Relaxed structures: Pnma SnSe(100) on P-4m2 InGaAs2(100) [zincblende (110)]

4 cells of SnSe(100) on 3 of InGaAs2(100), with [010] along [010]; the film is strained by +0.4% and −3.5% in the plane and +1.0% along its normal. The learned potential PET-MAD placed the film on the substrate, for up to three pairs of terminations. DFT then relaxed up to 6 Å on each side of the interface, with the rest of the substrate held and the rest of the film rigid, and the same atoms of each slab alone.

The interface (36 As, 18 Ga, 18 In, 32 Se and 32 Sn atoms), relaxed in r2SCAN+rVV10:
136
Lattice="4.1287 0 0 0 17.7871 0 0 0 60.48" pbc="T T F"
As 4.125 1.472 7.048
As 4.125 7.401 7.048
As 4.125 13.33 7.048
Ga 2.061 2.571 7.817
Ga 2.061 8.5 7.817
Ga 2.061 14.429 7.817
In 0.001 0.029 9.283
In 0.001 5.958 9.283
In 0.001 11.887 9.283
As 2.063 4.346 9.477
As 2.063 10.274 9.477
As 2.063 16.204 9.477
As 0.002 1.565 11.453
Ga 2.066 2.944 11.519
As 0.002 7.494 11.453
Ga 2.066 8.873 11.519
As 0.002 13.423 11.453
Ga 2.066 14.802 11.519
In 0 0 13.555
As 2.064 4.327 13.555
In 0 5.929 13.555
As 2.064 10.256 13.555
In 0 11.858 13.555
As 2.064 16.185 13.555
As 0 1.602 15.619
Ga 2.064 2.965 15.619
As 0 7.531 15.619
Ga 2.064 8.893 15.619
As 0 13.46 15.619
Ga 2.064 14.823 15.619
In 0 0 17.683
As 2.064 4.327 17.683
In 0 5.929 17.683
As 2.064 10.256 17.683
In 0 11.858 17.683
As 2.064 16.185 17.683
As 0 1.602 19.748
Ga 2.064 2.965 19.748
As 0 7.531 19.748
Ga 2.064 8.893 19.748
As 0 13.46 19.748
Ga 2.064 14.823 19.748
In 0 0 21.812
As 2.064 4.327 21.812
In 0 5.929 21.812
As 2.064 10.256 21.812
In 0 11.858 21.812
As 2.064 16.185 21.812
As 0 1.602 23.876
Ga 2.064 2.965 23.876
As 0 7.531 23.876
Ga 2.064 8.893 23.876
As 0 13.46 23.876
Ga 2.064 14.823 23.876
As 2.066 4.347 25.91
As 2.066 10.253 25.935
In 0.002 11.87 25.948
As 2.067 16.191 25.908
In 0.002 0.002 25.952
In 0.001 5.951 25.982
Ga 2.069 2.926 27.912
As 0.005 1.58 28.033
Ga 2.067 8.924 28.021
As 0.004 13.529 28.007
Ga 2.069 14.91 28.014
As 0.003 7.548 28.096
In 0 11.569 29.668
As 2.07 4.19 29.993
In 0.006 5.716 29.975
In 0.007 17.633 30.008
As 2.065 10.117 30.163
As 2.071 16.037 30.156
Se 0.014 1.022 32.525
Sn 2.078 3.432 32.736
Sn 2.08 8.265 32.759
Se 0.015 5.481 32.916
Sn 2.082 12.691 32.999
Sn 2.079 16.886 33.012
Se 0.016 10.074 33.261
Se 0.017 14.543 33.327
Se 2.08 7.776 35.539
Sn 0.015 5.944 35.687
Se 2.081 12.212 35.677
Se 2.082 3.351 35.776
Se 2.083 16.797 35.836
Sn 0.017 10.352 35.977
Sn 0.019 14.952 36.08
Sn 0.019 1.714 36.45
Sn 2.085 0.473 38.757
Sn 2.085 4.92 38.757
Sn 2.085 9.367 38.757
Sn 2.085 13.814 38.757
Se 0.017 3.118 39.103
Se 0.017 7.564 39.103
Se 0.017 12.011 39.103
Se 0.017 16.458 39.103
Se 2.081 0.9 41.497
Se 2.081 5.347 41.497
Se 2.081 9.793 41.497
Se 2.081 14.24 41.497
Sn 0.017 2.704 41.842
Sn 0.017 7.151 41.842
Sn 0.017 11.598 41.842
Sn 0.017 16.044 41.842
Sn 2.074 3.717 44.557
Sn 2.074 8.164 44.557
Sn 2.074 12.611 44.557
Sn 2.074 17.058 44.557
Se 0.014 1.071 44.907
Se 0.014 5.518 44.907
Se 0.014 9.964 44.907
Se 0.014 14.411 44.907
Se 2.08 3.298 47.295
Se 2.08 7.745 47.295
Se 2.08 12.192 47.295
Se 2.08 16.638 47.295
Sn 0.015 1.495 47.645
Sn 0.015 5.942 47.645
Sn 0.015 10.389 47.645
Sn 0.015 14.835 47.645
Sn 2.078 0.538 50.429
Sn 2.078 4.984 50.429
Sn 2.078 9.431 50.429
Sn 2.078 13.878 50.429
Se 0.012 3.143 50.719
Se 0.012 7.59 50.719
Se 0.012 12.036 50.719
Se 0.012 16.483 50.719
Se 2.078 0.926 53.14
Se 2.078 5.372 53.14
Se 2.078 9.819 53.14
Se 2.078 14.266 53.14
Sn 0.012 2.791 53.43
Sn 0.012 7.237 53.43
Sn 0.012 11.684 53.43
Sn 0.012 16.131 53.43

The strained slab of Pnma SnSe(100) alone (32 Se and 32 Sn atoms), relaxed in r2SCAN+rVV10:
64
Lattice="4.1287 0 0 0 17.7871 0 0 0 33.6" pbc="T T F"
Sn 2.091 3.545 6.594
Sn 2.091 7.993 6.592
Sn 2.091 12.438 6.593
Sn 2.091 16.886 6.594
Se 0.027 0.967 6.887
Se 0.027 5.414 6.887
Se 0.026 9.861 6.887
Se 0.026 14.307 6.887
Se 2.091 3.188 9.286
Se 2.091 7.635 9.284
Se 2.091 12.081 9.285
Se 2.091 16.528 9.285
Sn 0.027 1.328 9.596
Sn 0.027 5.774 9.596
Sn 0.027 10.221 9.595
Sn 0.027 14.668 9.595
Sn 2.095 0.399 12.357
Sn 2.095 4.846 12.357
Sn 2.095 9.292 12.357
Sn 2.095 13.739 12.357
Se 0.027 3.043 12.703
Se 0.027 7.489 12.703
Se 0.027 11.936 12.703
Se 0.027 16.383 12.703
Se 2.091 0.825 15.097
Se 2.091 5.272 15.097
Se 2.091 9.719 15.097
Se 2.091 14.165 15.097
Sn 0.027 2.63 15.441
Sn 0.027 7.076 15.441
Sn 0.027 11.523 15.441
Sn 0.027 15.97 15.441
Sn 2.084 3.643 18.156
Sn 2.084 8.089 18.156
Sn 2.084 12.536 18.156
Sn 2.084 16.983 18.156
Se 0.024 0.996 18.506
Se 0.024 5.443 18.506
Se 0.024 9.89 18.506
Se 0.024 14.337 18.506
Se 2.09 3.223 20.895
Se 2.09 7.67 20.895
Se 2.09 12.117 20.895
Se 2.09 16.564 20.895
Sn 0.025 1.42 21.244
Sn 0.025 5.867 21.244
Sn 0.025 10.314 21.244
Sn 0.025 14.761 21.244
Sn 2.088 0.463 24.028
Sn 2.088 4.91 24.028
Sn 2.088 9.356 24.028
Sn 2.088 13.803 24.028
Se 0.022 3.068 24.318
Se 0.022 7.515 24.318
Se 0.022 11.962 24.318
Se 0.022 16.408 24.318
Se 2.088 0.851 26.739
Se 2.088 5.298 26.739
Se 2.088 9.744 26.739
Se 2.088 14.191 26.739
Sn 0.022 2.716 27.03
Sn 0.022 7.163 27.03
Sn 0.022 11.61 27.03
Sn 0.022 16.056 27.03

The interface (36 As, 18 Ga, 18 In, 32 Se and 32 Sn atoms), relaxed in r2SCAN+rVV10:
136
Lattice="4.1287 0 0 0 17.7871 0 0 0 60.48" pbc="T T F"
As 2.058 4.101 6.96
As 2.058 10.031 6.96
As 2.058 15.96 6.96
In 4.123 5.509 7.599
In 4.123 11.438 7.599
In 4.123 17.367 7.599
As 0 1.605 9.207
Ga 2.066 2.978 9.16
As 0 7.534 9.207
Ga 2.066 8.907 9.16
As 0 13.463 9.207
Ga 2.066 14.836 9.16
As 2.065 4.307 11.276
In 0.001 5.923 11.299
As 2.065 10.236 11.276
In 0.001 11.852 11.299
As 2.065 16.165 11.276
In 0.001 17.781 11.299
As 0 1.602 13.348
Ga 2.064 2.965 13.348
As 0 7.531 13.348
Ga 2.064 8.893 13.348
As 0 13.46 13.348
Ga 2.064 14.823 13.348
In 0 0 15.412
As 2.064 4.327 15.412
In 0 5.929 15.412
As 2.064 10.256 15.412
In 0 11.858 15.412
As 2.064 16.185 15.412
As 0 1.602 17.477
Ga 2.064 2.965 17.477
As 0 7.531 17.477
Ga 2.064 8.893 17.477
As 0 13.46 17.477
Ga 2.064 14.823 17.477
In 0 0 19.541
As 2.064 4.327 19.541
In 0 5.929 19.541
As 2.064 10.256 19.541
In 0 11.858 19.541
As 2.064 16.185 19.541
As 0 1.602 21.605
Ga 2.064 2.965 21.605
As 0 7.531 21.605
Ga 2.064 8.893 21.605
As 0 13.46 21.605
Ga 2.064 14.823 21.605
In 0 0 23.67
As 2.064 4.327 23.67
In 0 5.929 23.67
As 2.064 10.256 23.67
In 0 11.858 23.67
As 2.064 16.185 23.67
Ga 2.065 2.953 25.737
Ga 2.065 8.869 25.695
Ga 2.064 14.805 25.696
As 0 1.579 25.767
As 0.001 7.505 25.771
As 0 13.432 25.762
As 2.064 10.305 27.73
As 2.064 16.222 27.711
As 2.065 4.301 27.805
In 0 0.037 27.918
In 0.001 5.885 27.858
In 4.128 11.908 27.925
Ga 2.063 8.553 29.391
Ga 2.063 14.464 29.369
Ga 2.066 2.873 29.842
As 4.127 7.432 30.027
As 0.001 1.509 30.062
As 4.128 13.364 30.149
Se 2.067 4.169 31.974
Sn 0.003 6.002 32.601
Sn 0.002 1.516 32.944
Sn 4.128 10.333 33.016
Sn 0.001 14.779 33.071
Se 2.064 8.438 33.233
Se 2.066 17.426 33.174
Se 2.065 12.914 33.353
Se 0.001 5.992 35.658
Se 0.001 10.663 35.719
Se 0.001 15.218 35.769
Se 0.001 1.82 35.905
Sn 2.065 17.081 35.926
Sn 2.066 7.811 35.974
Sn 2.066 12.509 36.053
Sn 2.065 3.476 36.582
Sn 0.001 0.211 38.827
Sn 0.001 4.658 38.827
Sn 0.001 9.104 38.827
Sn 0.001 13.551 38.827
Se 2.062 2.014 39.173
Se 2.062 6.461 39.173
Se 2.062 10.907 39.173
Se 2.062 15.354 39.173
Se 4.126 4.231 41.567
Se 4.126 8.678 41.567
Se 4.126 13.125 41.567
Se 4.126 17.572 41.567
Sn 2.062 2.427 41.912
Sn 2.062 6.874 41.912
Sn 2.062 11.321 41.912
Sn 2.062 15.767 41.912
Sn 4.119 1.414 44.627
Sn 4.119 5.861 44.627
Sn 4.119 10.307 44.627
Sn 4.119 14.754 44.627
Se 2.059 4.06 44.977
Se 2.059 8.507 44.977
Se 2.059 12.954 44.977
Se 2.059 17.401 44.977
Se 4.125 1.833 47.365
Se 4.125 6.28 47.365
Se 4.125 10.727 47.365
Se 4.125 15.174 47.365
Sn 2.06 3.636 47.715
Sn 2.06 8.083 47.715
Sn 2.06 12.53 47.715
Sn 2.06 16.977 47.715
Sn 4.123 0.147 50.498
Sn 4.123 4.594 50.498
Sn 4.123 9.04 50.498
Sn 4.123 13.487 50.498
Se 2.057 1.989 50.788
Se 2.057 6.435 50.788
Se 2.057 10.882 50.788
Se 2.057 15.329 50.788
Se 4.123 4.206 53.21
Se 4.123 8.652 53.21
Se 4.123 13.099 53.21
Se 4.123 17.546 53.21
Sn 2.057 2.341 53.5
Sn 2.057 6.787 53.5
Sn 2.057 11.234 53.5
Sn 2.057 15.681 53.5
